Relaxed point defects in ZrSc5N4 (F222)

Each is one defect in a periodic cell, named by the atoms that it adds and removes. Nearby atoms may have rearranged, and its site needn't be the most stable one. Unless it was free, the lattice is the bulk crystal's, which may come from another functional.

One N vacancy (N31Sc40Zr8), relaxed in r2SCAN+rVV10:
79
Lattice="-9.0976 6.4093 0 18.1953 0 0 13.6465 0 -9.6202" pbc="T T T"
N 11.373 1.601 -9.615
N 20.472 1.601 -9.617
Zr 27.295 1.669 -9.614
Zr 18.193 4.742 -9.615
N 6.822 4.807 -9.616
N 15.918 4.808 -9.616
Zr 22.739 4.874 -9.619
Sc 15.839 0.034 -8.067
Sc 24.942 0.042 -8.079
Sc 11.296 3.246 -8.08
Sc 16 3.165 -8.082
Sc 20.387 3.243 -8.083
Sc 25.097 3.164 -8.081
Sc 11.45 6.37 -8.076
Sc 20.548 6.372 -8.07
N 22.745 0.001 -7.977
N 9.099 3.206 -7.972
N 18.194 3.203 -7.975
N 4.547 6.408 -7.959
N 6.819 1.606 -6.389
Sc 13.743 1.62 -6.41
N 15.927 1.597 -6.383
Sc 22.83 1.554 -6.354
Sc 9 1.652 -6.355
Sc 18.125 1.653 -6.36
N 2.266 4.81 -6.384
Sc 4.45 4.788 -6.412
Sc 9.196 4.758 -6.357
N 11.377 4.805 -6.388
Sc 18.264 4.755 -6.357
Sc 13.562 4.856 -6.352
N 18.198 0 -4.811
N 22.744 0 -4.808
Sc 6.821 0.077 -4.809
Sc 16.01 0.076 -4.816
Sc 6.814 3.142 -4.812
Sc 15.923 3.127 -4.809
N 4.542 3.212 -4.811
N 9.098 3.205 -4.809
N 13.653 3.196 -4.809
N 18.194 3.204 -4.806
Sc 2.271 3.282 -4.809
Sc 11.381 3.268 -4.812
Sc 2.183 6.332 -4.817
Sc 11.375 6.332 -4.809
N -0.004 6.408 -4.814
Sc 4.633 1.634 -3.27
Sc 8.999 1.564 -3.264
Sc 18.124 1.568 -3.259
Sc 0.072 4.841 -3.257
Sc 9.195 4.844 -3.265
Sc 13.562 4.775 -3.268
N 6.819 1.607 -3.232
N 15.917 1.596 -3.24
Sc 13.74 1.698 -3.214
Sc 4.456 4.71 -3.216
N 2.279 4.812 -3.24
N 11.375 4.803 -3.231
N 9.099 0.002 -1.644
N 4.542 3.195 -1.648
N 13.652 3.214 -1.647
Sc 2.205 6.371 -1.553
N 9.096 6.407 -1.646
Sc 6.9 0.038 -1.543
Sc 15.991 0.039 -1.548
Sc 2.341 3.239 -1.533
Sc 6.747 3.16 -1.539
Sc 11.447 3.248 -1.538
Sc 15.854 3.17 -1.532
Sc 11.294 6.37 -1.538
Zr -0.002 1.533 0.001
Zr 9.099 1.538 -0.002
N 2.275 1.598 -0.001
N 11.371 1.602 -0.005
Zr 4.547 1.666 -0.001
Zr -4.549 4.741 0
N -2.271 4.81 0
N 6.818 4.808 -0.006
Zr 0.004 4.873 -0.002
